Relaxed point defects in ZrNb4SbSi2 (I4/mcm)

Each is one defect in a periodic cell, named by the atoms that it adds and removes. Nearby atoms may have rearranged, and its site needn't be the most stable one. Unless it was free, the lattice is the bulk crystal's, which may come from another functional.

One Nb vacancy (Nb31Sb8Si16Zr8), relaxed in r2SCAN:
63
Lattice="-6.8225 -6.8225 0 6.8225 -6.8225 0 0 0 12.143" pbc="T T T"
Zr 3.418 -10.225 0.002
Zr 0.008 -6.816 0.002
Si 0.875 -4.279 0.007
Si -0.868 -2.536 0.007
Si 0.878 -11.06 0.08
Si -0.826 -9.356 0.08
Si 2.53 -7.704 0.06
Nb -1.166 -11.4 1.72
Nb -2.331 -7.902 1.749
Nb 4.561 -7.926 1.727
Nb -4.491 -5.742 1.749
Nb 2.307 -5.673 1.727
Nb 1.123 -2.289 1.733
Nb -1.1 -4.511 1.784
Sb -3.408 -10.227 3.035
Sb 3.285 -10.178 2.963
Sb 0.056 -6.949 2.963
Sb -6.816 -6.819 3.035
Nb -4.522 -7.933 4.33
Nb -2.291 -5.703 4.292
Nb 4.52 -5.714 4.342
Nb 1.093 -4.542 4.31
Nb -1.13 -2.319 4.31
Nb 1.118 -11.382 4.371
Nb -1.148 -9.116 4.371
Nb 2.337 -7.896 4.359
Si -0.876 -11.11 6.088
Si 0.875 -9.358 6.051
Si -2.538 -7.689 6.067
Si 4.288 -7.697 6.073
Zr -0.001 -6.821 6.055
Si -4.278 -5.949 6.067
Si 2.536 -5.945 6.073
Si -0.878 -4.289 6.06
Zr -3.409 -3.412 6.055
Zr 3.408 -3.409 6.075
Si 0.868 -2.544 6.051
Zr 0.002 -0.003 6.075
Nb 1.105 -11.334 7.817
Nb -1.101 -9.128 7.817
Nb -4.518 -7.929 7.817
Nb 2.307 -7.926 7.807
Nb -2.3 -5.712 7.809
Nb 4.515 -5.718 7.822
Nb 1.102 -4.519 7.807
Nb -1.107 -2.309 7.807
Sb 0.001 -13.641 9.107
Sb -3.407 -10.232 9.107
Sb 3.408 -10.228 9.112
Sb 0.005 -6.826 9.112
Nb -1.088 -11.322 10.396
Nb 1.125 -9.109 10.439
Nb -2.294 -7.936 10.401
Nb 4.527 -7.929 10.392
Nb -4.525 -5.705 10.401
Nb 2.305 -5.707 10.392
Nb -1.101 -4.512 10.401
Nb 1.104 -2.308 10.395
Zr 0.01 -13.634 12.131
Zr -3.4 -10.224 12.131
Si -4.279 -7.691 12.128
Si 4.28 -5.954 12.118
Si -2.525 -5.936 12.141
